Relaxed structures: P42/mnm SnO2(100) on Fm-3m BaTe(100)

3 cells of SnO2(100) on 2 of BaTe(100), with [010] along [011]; the film is strained by +4.5% and +3.3% in the plane and −4.8% along its normal. The learned potential PET-MAD placed the film on the substrate, for up to three pairs of terminations. DFT then relaxed up to 6 Å on each side of the interface, with the rest of the substrate held and the rest of the film rigid, and the same atoms of each slab alone.

The interface (12 Ba, 48 O, 24 Sn and 12 Te atoms), relaxed in r2SCAN+rVV10:
96
Lattice="4.9642 0 0 0 9.9285 0 0 0 51.2" pbc="T T F"
Te 0.005 0.005 6.836
Te 0.005 4.969 6.836
Ba 2.488 2.485 6.915
Ba 2.488 7.449 6.915
Ba 0.006 0.006 10.316
Te 2.486 2.489 10.337
Ba 0.006 4.97 10.316
Te 2.486 7.453 10.337
Te 0 0 13.839
Ba 2.482 2.482 13.839
Te 0 4.964 13.839
Ba 2.482 7.446 13.839
Ba 0 0 17.349
Te 2.482 2.482 17.349
Ba 0 4.964 17.349
Te 2.482 7.446 17.349
Te 4.941 0.001 20.738
Ba 2.449 2.495 20.878
Te 4.931 4.965 20.936
Ba 2.449 7.436 20.878
Ba 4.887 0.002 24.156
Te 2.472 2.37 24.485
Te 2.472 7.563 24.484
Ba 4.876 4.966 24.581
O 0.477 0.002 26.566
O 0.482 3.488 26.675
O 0.482 6.446 26.675
Sn 1.357 1.704 27.328
Sn 1.357 8.23 27.329
Sn 1.358 4.967 27.739
O 2.475 0.003 28.149
O 2.49 3.311 28.27
O 2.49 6.622 28.27
O 4.89 1.678 28.826
O 4.89 8.256 28.826
O 4.849 4.967 29.057
Sn 3.919 0.003 29.629
Sn 3.886 3.275 29.762
Sn 3.886 6.659 29.762
O 2.938 1.629 30.587
O 2.87 4.967 30.576
O 2.938 8.305 30.587
O 0.464 0.002 31.066
O 0.459 3.295 31.114
O 0.459 6.637 31.114
Sn 1.398 1.656 31.977
Sn 1.398 4.965 31.977
Sn 1.398 8.275 31.977
O 2.319 0.007 32.887
O 2.319 3.316 32.887
O 2.319 6.626 32.887
O 4.802 1.662 33.329
O 4.802 4.972 33.329
O 4.802 8.281 33.329
Sn 3.88 0.001 34.238
Sn 3.88 3.311 34.238
Sn 3.88 6.62 34.238
O 2.958 1.651 35.149
O 2.958 4.96 35.149
O 2.958 8.27 35.149
O 0.476 3.305 35.591
O 0.476 6.614 35.591
O 0.476 9.924 35.591
Sn 1.398 1.656 36.501
Sn 1.398 4.965 36.501
Sn 1.398 8.275 36.501
O 2.319 0.007 37.411
O 2.319 3.316 37.411
O 2.319 6.626 37.411
O 4.802 1.662 37.853
O 4.802 4.972 37.853
O 4.802 8.281 37.853
Sn 3.88 0.001 38.763
Sn 3.88 3.311 38.763
Sn 3.88 6.62 38.763
O 2.96 1.657 39.671
O 2.96 4.966 39.671
O 2.96 8.276 39.671
O 0.469 0.004 40.118
O 0.469 3.313 40.118
O 0.469 6.623 40.118
Sn 1.4 1.657 41.02
Sn 1.4 4.967 41.02
Sn 1.4 8.277 41.02
O 2.339 0.004 41.917
O 2.339 3.313 41.917
O 2.339 6.623 41.917
O 4.926 1.658 42.454
O 4.926 4.968 42.454
O 4.926 8.277 42.454
Sn 3.814 0.003 43.312
Sn 3.814 3.313 43.312
Sn 3.814 6.622 43.312
O 3.242 1.657 44.323
O 3.242 4.967 44.323
O 3.242 8.276 44.323

The strained slab of P42/mnm SnO2(100) alone (48 O and 24 Sn atoms), relaxed in r2SCAN+rVV10:
72
Lattice="4.9642 0 0 0 9.9285 0 0 0 32" pbc="T T F"
O 0.715 0.003 7.056
O 0.714 3.312 7.056
O 0.715 6.622 7.056
Sn 1.289 1.658 8.067
Sn 1.289 4.967 8.067
Sn 1.29 8.277 8.067
O 2.407 0.003 8.925
O 2.407 3.313 8.924
O 2.407 6.622 8.925
O 4.787 1.658 9.46
O 4.787 4.967 9.461
O 4.787 8.277 9.46
Sn 3.845 0.003 10.359
Sn 3.845 3.313 10.359
Sn 3.845 6.622 10.359
O 2.917 1.658 11.259
O 2.917 4.968 11.259
O 2.917 8.277 11.259
O 0.442 0.003 11.7
O 0.442 3.312 11.7
O 0.442 6.622 11.7
Sn 1.363 1.656 12.607
Sn 1.363 4.966 12.607
Sn 1.363 8.275 12.607
O 2.284 0.007 13.518
O 2.284 3.317 13.518
O 2.284 6.627 13.518
O 4.767 1.663 13.959
O 4.767 4.972 13.959
O 4.767 8.282 13.959
Sn 3.845 0.002 14.868
Sn 3.845 3.312 14.868
Sn 3.845 6.621 14.868
O 2.922 1.651 15.779
O 2.922 4.961 15.779
O 2.922 8.27 15.779
O 0.441 3.306 16.221
O 0.441 6.615 16.221
O 0.441 9.925 16.221
Sn 1.363 1.656 17.131
Sn 1.363 4.966 17.131
Sn 1.363 8.275 17.131
O 2.284 0.007 18.042
O 2.284 3.317 18.042
O 2.284 6.627 18.042
O 4.767 1.663 18.483
O 4.767 4.972 18.483
O 4.767 8.282 18.483
Sn 3.845 0.002 19.393
Sn 3.845 3.312 19.393
Sn 3.845 6.621 19.393
O 2.925 1.657 20.301
O 2.925 4.967 20.301
O 2.925 8.276 20.301
O 0.434 0.004 20.748
O 0.434 3.314 20.748
O 0.434 6.623 20.748
Sn 1.365 1.658 21.65
Sn 1.365 4.968 21.65
Sn 1.365 8.277 21.65
O 2.304 0.004 22.548
O 2.304 3.314 22.548
O 2.304 6.623 22.548
O 4.89 1.659 23.084
O 4.89 4.968 23.084
O 4.89 8.278 23.084
Sn 3.779 0.004 23.942
Sn 3.779 3.313 23.942
Sn 3.779 6.623 23.942
O 3.207 1.658 24.953
O 3.207 4.968 24.953
O 3.207 8.277 24.953
